Relaxed structures from a DFT study of Sb on Al's site at the inversion domain boundary of the type IDB* on (10-10) in AlN (P63mc)

They can include metastable forms and reference structures, such as a clean host or a free molecule. Learned potentials proposed many of the starting structures, and made any amorphous part.

A guest at one site (Al167N168Sb), relaxed in r2SCAN:
336
Lattice="9.3213 0 0 0 9.9579 0 0 0 37.7299" pbc="T T T"
N 3.111 3.022 0.84
N 6.211 3.022 0.84
Al 0.001 4.926 0.849
Al 3.115 4.923 0.836
Al 6.207 4.923 0.836
N 0.001 8.001 0.848
Al 0.001 9.899 0.843
Al 3.113 9.902 0.845
Al 6.209 9.902 0.845
N 0.001 3.023 0.852
N 3.112 8.005 0.852
N 6.21 8.005 0.852
N 1.557 0.528 1.735
N 7.766 0.528 1.735
Al 1.559 2.427 1.737
Al 4.661 2.436 1.743
Al 7.763 2.427 1.737
N 1.57 5.517 1.72
N 4.661 5.513 1.746
N 7.753 5.517 1.72
Al 1.557 7.414 1.742
Al 7.765 7.414 1.742
N 4.661 0.534 1.752
Al 4.661 7.412 1.753
N 1.591 3.009 3.521
N 4.661 3.024 3.534
N 7.732 3.009 3.521
Al 1.588 4.89 3.498
Al 4.661 4.93 3.545
Al 7.735 4.89 3.498
N 1.536 8.006 3.548
N 7.787 8.006 3.548
Al 1.561 9.913 3.526
Al 4.661 9.899 3.547
Al 7.762 9.913 3.526
N 4.661 8.002 3.555
N 0.001 5.369 4.292
N 3.107 0.522 4.45
N 6.216 0.522 4.45
N 0.001 0.655 4.366
Al 3.118 2.425 4.437
Al 6.204 2.425 4.437
Al 0.001 2.568 4.438
N 3.105 5.525 4.445
N 6.218 5.525 4.445
Al 0.001 7.252 4.372
Al 3.095 7.421 4.444
Al 6.227 7.421 4.444
N 3.153 3.042 6.212
N 6.17 3.042 6.212
N 0.001 3.133 6.23
Al 3.156 4.908 6.243
Al 6.167 4.908 6.243
Al 0.001 5.13 6.228
N 0.001 7.148 6.202
N 3.074 8.024 6.254
N 6.248 8.024 6.254
Sb 0 9.848 6.319
Al 3.119 9.927 6.261
Al 6.203 9.927 6.261
N 4.661 0.52 7.136
Al 4.661 2.442 7.114
Al 1.566 2.69 7.145
Al 7.757 2.69 7.145
N 4.661 5.55 7.126
Al 1.582 7.25 7.113
Al 7.741 7.25 7.113
Al 4.661 7.461 7.118
N 1.66 0.751 7.158
N 7.662 0.751 7.158
N 1.65 5.321 7.217
N 7.672 5.321 7.217
Al 4.661 0.643 9.016
Al 1.574 0.741 9.038
Al 7.749 0.741 9.038
N 1.556 2.642 9.047
N 4.661 2.564 9.001
N 7.767 2.642 9.047
Al 4.661 5.647 9.013
N 1.555 7.51 8.981
N 7.767 7.51 8.981
N 4.661 7.569 8.997
Al 1.573 5.573 9.058
Al 7.749 5.573 9.058
N 0.001 0.086 9.843
Al 0.001 8.127 9.829
N 3.1 0.074 9.885
N 6.222 0.074 9.885
Al 0.001 3.186 9.917
Al 3.129 3.173 9.896
Al 6.193 3.173 9.896
N 0.001 5.058 9.924
N 3.139 5.053 9.923
N 6.184 5.053 9.923
Al 3.095 8.133 9.856
Al 6.228 8.133 9.856
Al 0.001 0.664 11.671
Al 3.11 0.669 11.685
Al 6.212 0.669 11.685
N 0.001 2.56 11.694
N 3.113 2.565 11.688
N 6.209 2.565 11.688
Al 0.001 5.667 11.698
Al 3.116 5.657 11.7
Al 6.207 5.657 11.7
N 0.001 7.564 11.656
N 3.107 7.553 11.667
N 6.216 7.553 11.667
N 1.553 0.079 12.567
N 4.661 0.077 12.574
N 7.77 0.079 12.567
Al 1.556 3.157 12.578
Al 4.661 3.158 12.586
Al 7.766 3.157 12.578
N 1.555 5.061 12.58
N 4.661 5.059 12.595
N 7.767 5.061 12.58
Al 1.553 8.139 12.562
Al 4.661 8.137 12.564
Al 7.769 8.139 12.562
Al 1.553 0.668 14.363
Al 4.661 0.666 14.368
Al 7.769 0.668 14.363
N 1.555 2.567 14.37
N 4.661 2.565 14.375
N 7.767 2.567 14.37
Al 1.555 5.647 14.372
Al 4.661 5.649 14.379
Al 7.768 5.647 14.372
N 1.553 7.547 14.359
N 4.661 7.548 14.362
N 7.769 7.547 14.359
N 0.001 0.076 15.258
N 3.106 0.076 15.258
N 6.216 0.076 15.258
Al 0.001 3.156 15.263
Al 3.107 3.156 15.266
Al 6.215 3.156 15.266
N 0.001 5.056 15.264
N 3.106 5.056 15.267
N 6.216 5.056 15.267
Al 0.001 8.135 15.257
Al 3.107 8.135 15.257
Al 6.216 8.135 15.257
Al 0.001 0.664 17.052
Al 3.107 0.664 17.052
Al 6.215 0.664 17.052
N 0.001 2.563 17.054
N 3.107 2.563 17.057
N 6.215 2.563 17.057
Al 0.001 5.643 17.055
Al 3.107 5.644 17.058
Al 6.215 5.644 17.058
N 0.001 7.543 17.05
N 3.107 7.543 17.051
N 6.215 7.543 17.051
N 1.554 0.073 17.947
N 4.661 0.073 17.946
N 7.769 0.073 17.947
Al 1.554 3.152 17.95
Al 7.769 3.152 17.95
N 1.553 5.052 17.95
N 4.661 5.052 17.95
N 7.769 5.052 17.95
Al 1.554 8.132 17.947
Al 4.661 8.132 17.946
Al 7.769 8.132 17.947
Al 4.661 3.152 17.95
Al 1.554 0.66 19.74
Al 4.661 0.66 19.739
Al 7.768 0.66 19.74
N 1.554 2.56 19.741
N 4.661 2.559 19.741
N 7.769 2.56 19.741
Al 1.554 5.639 19.742
Al 4.661 5.639 19.742
Al 7.769 5.639 19.742
N 1.554 7.539 19.739
N 4.661 7.539 19.739
N 7.768 7.539 19.739
N 0.001 0.069 20.634
N 3.108 0.069 20.633
N 6.215 0.069 20.633
Al 0.001 3.149 20.635
Al 3.108 3.149 20.635
Al 6.215 3.149 20.635
N 0.001 5.048 20.635
N 3.108 5.048 20.635
N 6.215 5.048 20.635
Al 0.001 8.128 20.634
Al 3.108 8.128 20.633
Al 6.215 8.128 20.633
Al 0.001 0.655 22.428
Al 3.108 0.655 22.428
Al 6.215 0.655 22.428
N 0.001 2.556 22.427
N 3.108 2.556 22.427
N 6.215 2.556 22.427
Al 0.001 5.634 22.429
Al 3.108 5.634 22.429
Al 6.215 5.634 22.429
N 0.001 7.535 22.426
N 3.108 7.535 22.426
N 6.215 7.535 22.426
N 1.554 0.065 23.32
N 4.661 0.065 23.32
N 7.768 0.065 23.32
Al 1.554 3.148 23.316
Al 4.661 3.148 23.316
Al 7.768 3.148 23.316
N 1.554 5.044 23.321
N 4.661 5.044 23.321
N 7.768 5.044 23.321
Al 1.554 8.127 23.316
Al 4.661 8.127 23.315
Al 7.768 8.127 23.316
Al 1.554 0.656 25.12
Al 4.661 0.656 25.12
Al 7.768 0.656 25.12
N 1.554 2.545 25.11
N 4.661 2.545 25.11
N 7.768 2.545 25.11
Al 1.554 5.635 25.121
Al 4.661 5.635 25.121
Al 7.768 5.635 25.121
N 1.554 7.524 25.109
N 4.661 7.524 25.109
N 7.768 7.524 25.109
N 0.001 0.071 25.982
N 3.108 0.071 25.982
N 6.215 0.071 25.982
Al 0.001 3.13 25.976
Al 3.108 3.13 25.976
Al 6.215 3.13 25.976
N 0.001 5.05 25.982
N 3.108 5.05 25.982
N 6.215 5.05 25.982
Al 0.001 8.109 25.976
Al 3.108 8.109 25.976
Al 6.215 8.109 25.976
N 0.001 3.029 27.854
N 3.108 3.029 27.855
N 6.215 3.029 27.855
Al 0.001 4.949 27.86
Al 3.108 4.949 27.861
Al 6.215 4.949 27.861
N 0.001 8.008 27.855
N 3.108 8.008 27.855
N 6.215 8.008 27.855
Al 0.001 9.928 27.86
Al 3.108 9.928 27.861
Al 6.215 9.928 27.861
N 1.554 0.555 28.727
N 4.661 0.555 28.727
N 7.768 0.555 28.727
Al 1.554 2.444 28.716
Al 4.661 2.444 28.716
Al 7.768 2.444 28.716
N 1.554 5.534 28.727
N 4.661 5.534 28.727
N 7.768 5.534 28.727
Al 1.554 7.423 28.717
Al 4.661 7.423 28.717
Al 7.768 7.423 28.717
N 1.554 3.034 30.515
N 4.661 3.034 30.516
N 7.769 3.034 30.515
Al 1.554 4.931 30.52
Al 4.661 4.931 30.521
Al 7.769 4.931 30.52
N 1.554 8.013 30.516
N 4.661 8.013 30.516
N 7.769 8.013 30.516
Al 1.554 9.91 30.521
Al 4.661 9.91 30.521
Al 7.769 9.91 30.521
N 0.001 0.544 31.411
N 3.107 0.544 31.41
N 6.215 0.544 31.41
Al 0.001 2.445 31.408
Al 3.107 2.445 31.408
Al 6.215 2.445 31.408
N 0.001 5.523 31.41
N 3.107 5.523 31.409
N 6.215 5.523 31.409
Al 0.001 7.424 31.409
Al 3.107 7.424 31.409
Al 6.215 7.424 31.409
N 0.001 3.031 33.202
N 3.107 3.031 33.201
N 6.215 3.031 33.201
Al 0.001 4.93 33.203
Al 3.107 4.93 33.201
Al 6.216 4.93 33.201
N 0.001 8.01 33.204
N 3.107 8.01 33.203
N 6.215 8.01 33.203
Al 0.001 9.909 33.204
Al 3.107 9.909 33.202
Al 6.215 9.909 33.202
N 1.554 0.54 34.098
N 4.661 0.54 34.095
N 7.768 0.54 34.098
Al 1.554 2.44 34.097
Al 4.661 2.439 34.093
Al 7.769 2.44 34.097
N 1.554 5.519 34.096
N 4.661 5.52 34.091
N 7.768 5.519 34.096
Al 1.554 7.419 34.098
Al 4.661 7.419 34.096
Al 7.768 7.419 34.098
N 1.554 3.027 35.889
N 4.661 3.027 35.884
N 7.768 3.027 35.889
Al 1.555 4.927 35.888
Al 4.661 4.926 35.881
Al 7.768 4.927 35.888
N 1.555 8.006 35.892
N 4.661 8.007 35.889
N 7.768 8.006 35.892
Al 1.554 9.906 35.89
Al 4.661 9.905 35.886
Al 7.768 9.906 35.89
N 0.001 0.537 36.784
N 3.109 0.536 36.783
N 6.213 0.536 36.783
Al 0.001 2.438 36.786
Al 3.109 2.436 36.78
Al 6.213 2.436 36.78
N 0.001 5.514 36.783
N 3.112 5.517 36.777
N 6.211 5.517 36.777
Al 0.001 7.412 36.785
Al 3.109 7.415 36.786
Al 6.213 7.416 36.786

A guest at one site (Al167N168Sb), relaxed in r2SCAN:
336
Lattice="9.3213 0 0 0 9.9579 0 0 0 37.7299" pbc="T T T"
N 0 3.017 0.83
N 3.124 3.026 0.813
N 6.198 3.026 0.813
Al 0 4.921 0.839
Al 3.111 4.925 0.84
Al 6.211 4.925 0.84
N 0 8.004 0.844
N 3.112 8.005 0.84
N 6.209 8.005 0.84
Al 0 9.9 0.84
Al 3.116 9.902 0.833
Al 6.205 9.902 0.833
N 1.561 0.528 1.733
N 4.661 0.539 1.744
N 7.76 0.528 1.733
Al 1.576 2.426 1.681
Al 4.661 2.44 1.738
Al 7.746 2.426 1.681
N 1.552 5.517 1.728
N 4.661 5.515 1.748
N 7.77 5.517 1.728
Al 1.559 7.404 1.727
Al 4.661 7.417 1.749
Al 7.763 7.404 1.727
N 1.66 3.084 3.43
N 7.662 3.084 3.431
N 4.661 3.033 3.541
Al 4.661 4.934 3.55
Al 1.569 4.99 3.54
Al 7.752 4.99 3.54
N 1.578 7.946 3.529
N 7.744 7.946 3.529
N 4.661 8.021 3.542
Al 1.592 9.831 3.506
Al 7.729 9.831 3.506
Al 4.661 9.92 3.547
N 0 0.272 4.374
N 3.096 0.553 4.435
N 6.226 0.553 4.435
Al 3.129 2.45 4.45
Al 6.193 2.45 4.45
N 0 5.494 4.482
N 3.12 5.529 4.453
N 6.201 5.529 4.453
Al 0 7.432 4.454
Al 3.124 7.42 4.457
Al 6.197 7.419 4.457
Sb 0.001 2.429 4.568
N 3.119 8.066 6.238
N 6.202 8.066 6.238
N 3.089 3.062 6.251
N 6.232 3.062 6.251
Al 3.105 4.96 6.263
Al 6.216 4.96 6.263
N 0 8.012 6.264
Al 0 9.886 6.277
Al 3.105 9.952 6.258
Al 6.216 9.952 6.258
Al 0 5.051 6.387
N 0 3.318 6.862
N 1.543 0.569 7.128
N 4.661 0.579 7.12
N 7.778 0.569 7.128
Al 4.661 2.496 7.133
N 4.661 5.534 7.121
N 1.61 5.62 7.137
N 7.711 5.62 7.137
Al 1.579 7.495 7.142
Al 4.661 7.46 7.123
Al 7.742 7.495 7.142
Al 1.568 2.514 7.247
Al 7.753 2.514 7.248
Al 1.562 0.627 9.038
Al 7.76 0.627 9.038
Al 4.661 0.659 9.014
N 4.661 2.581 9.014
Al 4.661 5.627 9.009
Al 1.562 5.653 9.016
Al 7.759 5.653 9.016
N 4.661 7.546 9.002
N 1.557 7.579 9.023
N 7.764 7.579 9.023
N 1.602 2.518 9.11
N 7.72 2.518 9.11
Al 0 3.154 9.848
N 0 0.059 9.894
N 3.124 0.055 9.891
N 6.197 0.055 9.891
Al 3.124 3.154 9.918
Al 6.197 3.154 9.918
N 3.11 5.048 9.889
N 6.212 5.048 9.889
N 0 5.054 9.871
Al 0 8.137 9.891
Al 3.118 8.132 9.886
Al 6.203 8.132 9.886
Al 0 0.677 11.681
Al 3.112 0.664 11.687
Al 6.209 0.664 11.687
N 0 2.572 11.678
N 3.121 2.561 11.708
N 6.2 2.561 11.708
Al 0 5.636 11.676
Al 3.109 5.644 11.686
Al 6.212 5.644 11.686
N 0 7.535 11.683
N 3.11 7.539 11.682
N 6.211 7.539 11.682
N 1.553 0.072 12.571
N 4.661 0.067 12.581
N 7.768 0.072 12.571
Al 1.552 3.148 12.572
Al 7.77 3.148 12.572
Al 4.661 3.152 12.6
N 1.554 5.05 12.571
N 7.767 5.05 12.571
N 4.661 5.052 12.58
Al 1.553 8.128 12.571
Al 4.661 8.127 12.578
Al 7.768 8.128 12.571
Al 1.553 0.661 14.364
Al 4.661 0.66 14.371
Al 7.768 0.661 14.364
N 1.553 2.559 14.369
N 4.661 2.558 14.386
N 7.768 2.559 14.369
Al 1.553 5.639 14.364
Al 4.661 5.64 14.371
Al 7.768 5.639 14.364
N 1.554 7.538 14.366
N 4.661 7.538 14.371
N 7.767 7.538 14.366
N 0 0.069 15.259
N 3.105 0.068 15.262
N 6.216 0.068 15.262
Al 0 3.148 15.26
Al 3.104 3.148 15.266
Al 6.217 3.148 15.266
N 0 5.048 15.259
N 3.106 5.048 15.262
N 6.216 5.048 15.262
Al 0 8.127 15.258
Al 3.106 8.128 15.261
Al 6.215 8.128 15.261
Al 0 0.658 17.05
Al 3.106 0.658 17.052
Al 6.215 0.658 17.052
N 0 2.557 17.054
N 3.106 2.557 17.058
N 6.216 2.557 17.058
Al 0 5.637 17.05
Al 3.106 5.637 17.052
Al 6.215 5.637 17.052
N 0 7.536 17.052
N 3.107 7.536 17.054
N 6.215 7.536 17.054
N 1.553 0.067 17.947
N 4.661 0.067 17.947
N 7.768 0.067 17.947
Al 1.552 3.147 17.948
Al 4.661 3.146 17.947
Al 7.769 3.147 17.948
N 1.553 5.046 17.947
N 4.661 5.046 17.946
N 7.768 5.046 17.947
Al 1.553 8.126 17.946
Al 4.661 8.126 17.945
Al 7.768 8.126 17.946
Al 1.553 0.655 19.737
Al 4.661 0.656 19.737
Al 7.768 0.655 19.737
N 1.553 2.555 19.74
N 4.661 2.555 19.74
N 7.768 2.555 19.74
Al 1.553 5.635 19.737
Al 4.661 5.634 19.737
Al 7.768 5.635 19.737
N 1.553 7.534 19.739
N 4.661 7.534 19.739
N 7.768 7.534 19.739
N 0 0.065 20.632
N 3.107 0.065 20.632
N 6.214 0.065 20.632
Al 0 3.145 20.631
Al 3.107 3.145 20.631
Al 6.214 3.145 20.631
N 0 5.044 20.632
N 3.107 5.044 20.632
N 6.214 5.044 20.632
Al 0 8.124 20.63
Al 3.107 8.124 20.63
Al 6.214 8.124 20.63
Al 0 0.652 22.424
Al 3.107 0.652 22.424
Al 6.214 0.652 22.424
N 0 2.553 22.425
N 3.107 2.553 22.424
N 6.214 2.553 22.424
Al 0 5.631 22.424
Al 3.107 5.631 22.424
Al 6.214 5.631 22.424
N 0 7.532 22.424
N 3.107 7.532 22.424
N 6.214 7.532 22.424
N 1.554 0.063 23.317
N 4.661 0.063 23.317
N 7.768 0.063 23.317
Al 1.554 3.145 23.311
Al 4.661 3.145 23.311
Al 7.768 3.145 23.311
N 1.554 5.042 23.317
N 4.661 5.042 23.317
N 7.768 5.042 23.317
Al 1.554 8.124 23.311
Al 4.661 8.124 23.311
Al 7.768 8.124 23.311
Al 1.554 0.654 25.114
Al 4.661 0.654 25.114
Al 7.768 0.654 25.114
N 1.554 2.543 25.106
N 4.661 2.543 25.106
N 7.768 2.543 25.106
Al 1.554 5.633 25.114
Al 4.661 5.633 25.114
Al 7.768 5.633 25.114
N 1.554 7.522 25.106
N 4.661 7.522 25.106
N 7.768 7.522 25.106
N 0 0.07 25.977
N 3.107 0.07 25.977
N 6.214 0.07 25.977
Al 0 3.129 25.969
Al 3.107 3.129 25.969
Al 6.214 3.129 25.969
N 0 5.049 25.977
N 3.107 5.049 25.977
N 6.214 5.049 25.977
Al 0 8.108 25.97
Al 3.107 8.108 25.97
Al 6.214 8.108 25.97
N 0 3.028 27.849
N 3.107 3.028 27.849
N 6.214 3.028 27.849
N 0 8.007 27.85
N 3.107 8.007 27.85
N 6.214 8.007 27.85
Al 0 4.948 27.853
Al 3.107 4.948 27.853
Al 6.214 4.948 27.853
Al 0 9.927 27.853
Al 3.107 9.927 27.853
Al 6.214 9.927 27.853
N 1.553 0.554 28.721
N 4.661 0.554 28.721
N 7.768 0.554 28.721
Al 1.553 2.444 28.708
Al 4.661 2.444 28.708
Al 7.768 2.444 28.708
N 1.553 5.533 28.721
N 4.661 5.533 28.721
N 7.768 5.533 28.721
Al 1.553 7.423 28.709
Al 4.661 7.423 28.709
Al 7.768 7.423 28.709
N 1.553 3.034 30.508
N 4.661 3.034 30.508
N 7.768 3.034 30.508
Al 1.553 4.931 30.512
Al 4.661 4.931 30.512
Al 7.768 4.931 30.512
N 1.553 8.013 30.51
N 4.661 8.013 30.51
N 7.768 8.013 30.51
Al 1.553 9.909 30.512
Al 4.661 9.909 30.512
Al 7.768 9.909 30.512
N 0 0.544 31.403
N 3.107 0.544 31.402
N 6.215 0.544 31.402
Al 0 2.444 31.398
Al 3.107 2.444 31.396
Al 6.215 2.444 31.396
N 0 5.523 31.404
N 3.107 5.523 31.403
N 6.215 5.523 31.403
Al 0 7.423 31.401
Al 3.107 7.423 31.4
Al 6.215 7.423 31.4
N 0 3.031 33.193
N 3.106 3.031 33.19
N 6.216 3.031 33.19
Al 0 4.93 33.195
Al 3.107 4.93 33.193
Al 6.215 4.93 33.193
N 0 8.009 33.197
N 3.106 8.009 33.196
N 6.215 8.009 33.196
Al 0 9.908 33.194
Al 3.106 9.908 33.192
Al 6.215 9.908 33.192
N 1.554 0.54 34.089
N 4.661 0.54 34.085
N 7.768 0.54 34.089
Al 1.554 2.439 34.083
Al 4.661 2.439 34.076
Al 7.768 2.439 34.083
N 1.554 5.519 34.09
N 4.661 5.52 34.087
N 7.768 5.519 34.09
Al 1.554 7.418 34.089
Al 4.661 7.418 34.086
Al 7.768 7.418 34.089
N 1.555 3.027 35.877
N 4.661 3.03 35.864
N 7.767 3.027 35.877
Al 1.555 4.927 35.881
Al 4.661 4.929 35.877
Al 7.767 4.927 35.881
N 1.554 8.005 35.885
N 4.661 8.006 35.88
N 7.768 8.005 35.885
Al 1.554 9.904 35.88
Al 4.661 9.903 35.874
Al 7.768 9.904 35.88
N 0 0.536 36.777
N 3.11 0.536 36.772
N 6.212 0.536 36.772
Al 0 2.435 36.763
Al 3.115 2.436 36.758
Al 6.206 2.436 36.758
N 0 5.514 36.777
N 3.109 5.517 36.777
N 6.213 5.517 36.777
Al 0 7.414 36.778
Al 3.11 7.415 36.776
Al 6.212 7.415 36.776

A guest at one site (Al167N168Sb), relaxed in r2SCAN:
336
Lattice="9.3213 0 0 0 9.9579 0 0 0 37.7299" pbc="T T T"
N 3.119 3.042 0.833
N 6.202 3.042 0.833
Al 0 4.937 0.837
Al 3.114 4.943 0.842
Al 6.208 4.943 0.842
N 0 8.032 0.847
N 3.12 8.029 0.827
N 6.202 8.029 0.827
N 0 3.034 0.854
Al 0 9.93 0.869
Al 3.108 9.924 0.852
Al 6.213 9.924 0.852
Al 4.661 2.45 1.74
Al 1.574 2.467 1.725
Al 7.747 2.467 1.725
N 1.554 5.531 1.705
N 7.767 5.531 1.705
Al 1.571 7.41 1.702
Al 7.75 7.41 1.702
N 1.556 0.561 1.779
N 4.661 0.554 1.752
N 7.765 0.561 1.779
N 4.661 5.535 1.755
Al 4.661 7.441 1.753
N 4.661 3.036 3.537
N 1.654 3.201 3.485
N 7.667 3.201 3.485
Al 1.561 5.105 3.546
Al 7.761 5.105 3.545
N 1.659 7.888 3.482
N 7.662 7.888 3.482
Al 1.589 9.775 3.532
Al 7.733 9.775 3.532
Al 4.661 4.937 3.552
N 4.661 8.039 3.551
Al 4.661 9.932 3.551
N 3.086 0.562 4.439
N 6.235 0.562 4.439
Al 3.126 2.464 4.439
Al 6.195 2.464 4.439
Sb 0 2.398 4.456
N 3.14 5.531 4.477
N 6.182 5.531 4.477
N 0 5.617 4.459
Al 3.145 7.408 4.457
Al 6.176 7.408 4.457
Al 0 7.663 4.45
N 0 9.69 4.456
N 3.105 3.043 6.242
N 6.216 3.043 6.242
Al 3.095 9.93 6.25
Al 6.226 9.93 6.25
Al 3.117 4.937 6.266
Al 6.204 4.937 6.266
Al 0 5.097 6.275
N 3.107 8.039 6.253
N 6.214 8.039 6.253
Al 0 9.779 6.304
N 0 3.212 6.387
N 0 7.904 6.389
N 4.661 0.546 7.114
N 1.533 0.562 7.112
N 7.788 0.562 7.112
Al 4.661 2.46 7.119
N 4.661 5.522 7.139
Al 4.661 7.45 7.128
Al 1.564 2.491 7.156
Al 7.758 2.491 7.156
N 1.594 5.519 7.158
N 7.728 5.519 7.158
Al 1.588 7.417 7.165
Al 7.734 7.417 7.165
Al 1.552 0.636 9.006
Al 4.661 0.635 9.001
Al 7.77 0.636 9.006
N 1.56 2.555 9.024
N 4.661 2.557 9
N 7.762 2.555 9.024
Al 1.562 5.611 9.032
Al 4.661 5.619 9.017
Al 7.759 5.611 9.032
N 1.566 7.53 9.04
N 4.661 7.54 9.011
N 7.756 7.53 9.04
N 0 0.05 9.876
N 3.108 0.054 9.875
N 6.213 0.054 9.875
Al 0 3.141 9.879
Al 3.115 3.14 9.881
Al 6.207 3.14 9.881
N 0 5.028 9.889
N 3.115 5.027 9.895
N 6.206 5.027 9.895
Al 0 8.115 9.876
Al 3.113 8.121 9.886
Al 6.209 8.121 9.886
Al 0 0.649 11.674
Al 3.108 0.651 11.675
Al 6.214 0.651 11.675
N 0 2.547 11.675
N 3.11 2.547 11.677
N 6.212 2.547 11.677
Al 0 5.631 11.683
Al 3.11 5.631 11.686
Al 6.211 5.631 11.686
N 0 7.528 11.679
N 3.111 7.528 11.683
N 6.21 7.528 11.683
N 1.554 0.059 12.565
N 4.661 0.059 12.567
N 7.767 0.059 12.565
Al 1.554 3.136 12.568
Al 4.661 3.137 12.573
Al 7.767 3.136 12.568
N 1.554 5.037 12.571
N 4.661 5.036 12.577
N 7.767 5.037 12.571
Al 1.554 8.116 12.57
Al 4.661 8.117 12.576
Al 7.767 8.116 12.57
Al 1.554 0.649 14.36
Al 4.661 0.65 14.362
Al 7.768 0.649 14.36
N 1.554 2.548 14.362
N 4.661 2.548 14.365
N 7.768 2.548 14.362
Al 1.554 5.628 14.364
Al 4.661 5.629 14.368
Al 7.768 5.628 14.364
N 1.554 7.528 14.364
N 4.661 7.528 14.368
N 7.768 7.528 14.364
N 0 0.059 15.255
N 3.107 0.06 15.256
N 6.215 0.06 15.256
Al 0 3.138 15.256
Al 3.107 3.138 15.258
Al 6.215 3.138 15.258
N 0 5.038 15.257
N 3.106 5.038 15.259
N 6.215 5.038 15.259
Al 0 8.118 15.257
Al 3.106 8.118 15.259
Al 6.215 8.118 15.259
Al 0 0.65 17.048
Al 3.107 0.65 17.048
Al 6.214 0.65 17.048
N 0 2.549 17.049
N 3.107 2.549 17.05
N 6.215 2.549 17.05
Al 0 5.629 17.05
N 0 7.528 17.05
Al 3.107 5.629 17.051
Al 6.215 5.629 17.051
N 3.107 7.528 17.051
N 6.215 7.528 17.051
N 1.553 0.06 17.943
N 4.661 0.06 17.943
N 7.768 0.06 17.943
Al 1.553 3.14 17.944
Al 4.661 3.14 17.944
Al 7.768 3.14 17.944
N 1.553 5.039 17.945
N 4.661 5.039 17.944
N 7.768 5.039 17.945
Al 1.553 8.119 17.944
Al 4.661 8.119 17.944
Al 7.768 8.119 17.944
Al 1.553 0.65 19.736
Al 4.661 0.65 19.736
Al 7.768 0.65 19.736
N 1.553 2.55 19.736
N 4.661 2.55 19.736
N 7.768 2.55 19.736
Al 1.553 5.629 19.737
Al 4.661 5.629 19.737
Al 7.768 5.629 19.737
N 1.553 7.529 19.737
N 4.661 7.529 19.737
N 7.768 7.529 19.737
N 0 0.061 20.63
N 3.107 0.061 20.63
N 6.214 0.061 20.63
Al 0 3.141 20.63
Al 3.107 3.141 20.63
Al 6.214 3.141 20.63
N 0 5.04 20.631
N 3.107 5.04 20.631
N 6.214 5.04 20.631
Al 0 8.12 20.63
Al 3.107 8.12 20.63
Al 6.214 8.12 20.63
Al 0 0.65 22.424
Al 3.107 0.65 22.424
Al 6.214 0.65 22.424
N 0 2.551 22.423
N 3.107 2.551 22.423
N 6.214 2.551 22.423
Al 0 5.629 22.424
Al 3.107 5.629 22.424
Al 6.214 5.629 22.424
N 0 7.53 22.423
N 3.107 7.53 22.423
N 6.214 7.53 22.423
N 1.554 0.062 23.317
N 4.661 0.062 23.317
N 7.768 0.062 23.317
Al 1.554 3.144 23.312
Al 4.661 3.144 23.312
Al 7.768 3.144 23.312
N 1.554 5.041 23.317
N 4.661 5.041 23.317
N 7.768 5.041 23.317
Al 1.554 8.123 23.312
Al 4.661 8.123 23.312
Al 7.768 8.123 23.312
Al 1.554 0.655 25.116
Al 4.661 0.655 25.116
Al 7.768 0.655 25.116
N 1.554 2.544 25.107
N 4.661 2.544 25.107
N 7.768 2.544 25.107
Al 1.554 5.634 25.116
Al 4.661 5.634 25.116
Al 7.768 5.634 25.116
N 1.554 7.523 25.107
N 4.661 7.523 25.107
N 7.768 7.523 25.107
N 0 0.072 25.978
N 3.107 0.072 25.978
N 6.214 0.072 25.978
Al 0 3.13 25.972
Al 3.107 3.13 25.973
Al 6.214 3.13 25.973
N 0 5.05 25.977
N 3.107 5.05 25.978
N 6.214 5.05 25.978
Al 0 8.11 25.972
Al 3.107 8.11 25.973
Al 6.214 8.11 25.973
N 0 3.032 27.851
N 3.107 3.032 27.852
N 6.214 3.032 27.852
Al 0 4.952 27.856
Al 3.107 4.952 27.856
Al 6.214 4.952 27.856
N 0 8.011 27.851
N 3.107 8.011 27.852
N 6.214 8.011 27.852
Al 0 9.931 27.857
Al 3.107 9.931 27.857
Al 6.214 9.931 27.857
N 1.553 0.56 28.724
N 4.661 0.56 28.724
N 7.768 0.56 28.724
Al 1.553 2.449 28.713
Al 4.661 2.449 28.713
Al 7.768 2.449 28.713
N 1.553 5.539 28.722
N 4.661 5.539 28.722
N 7.768 5.539 28.722
Al 1.553 7.428 28.713
Al 4.661 7.428 28.713
Al 7.768 7.428 28.713
N 1.553 3.042 30.512
N 4.661 3.042 30.513
N 7.768 3.042 30.512
Al 1.553 4.939 30.517
Al 4.661 4.939 30.517
Al 7.768 4.939 30.517
N 1.553 8.021 30.512
N 4.661 8.021 30.512
N 7.768 8.021 30.512
Al 1.553 9.918 30.518
Al 4.661 9.918 30.519
Al 7.768 9.918 30.518
N 0 0.553 31.409
N 3.107 0.553 31.408
N 6.215 0.553 31.408
Al 0 2.454 31.406
Al 3.106 2.454 31.405
Al 6.215 2.454 31.405
N 0 5.532 31.406
N 3.107 5.532 31.405
N 6.215 5.532 31.405
Al 0 7.433 31.405
Al 3.106 7.433 31.404
Al 6.215 7.433 31.404
N 0 3.043 33.2
N 3.106 3.042 33.198
N 6.216 3.042 33.198
Al 0 4.942 33.2
Al 3.107 4.942 33.197
Al 6.215 4.942 33.197
N 0 8.022 33.199
N 3.106 8.022 33.197
N 6.216 8.022 33.197
Al 0 9.921 33.202
Al 3.106 9.921 33.202
Al 6.215 9.921 33.202
N 1.553 0.554 34.099
N 4.661 0.554 34.095
N 7.769 0.554 34.099
Al 1.553 2.453 34.095
Al 4.661 2.453 34.089
Al 7.768 2.453 34.095
N 1.554 5.532 34.092
N 4.661 5.533 34.088
N 7.767 5.532 34.092
Al 1.553 7.432 34.093
Al 4.661 7.432 34.086
Al 7.768 7.432 34.093
N 1.553 3.044 35.889
N 4.661 3.043 35.878
N 7.769 3.044 35.889
Al 1.555 4.945 35.886
Al 4.661 4.943 35.88
Al 7.766 4.945 35.886
N 1.554 8.022 35.886
N 4.661 8.025 35.874
N 7.768 8.022 35.886
Al 1.552 9.921 35.893
Al 4.661 9.922 35.888
Al 7.769 9.921 35.893
N 0 0.554 36.796
N 3.106 0.556 36.787
N 6.215 0.556 36.787
Al 0 2.451 36.783
Al 3.111 2.453 36.774
Al 6.211 2.453 36.774
N 0 5.533 36.776
N 3.112 5.533 36.777
N 6.21 5.533 36.777
Al 0 7.435 36.782
Al 3.114 7.434 36.773
Al 6.208 7.434 36.773
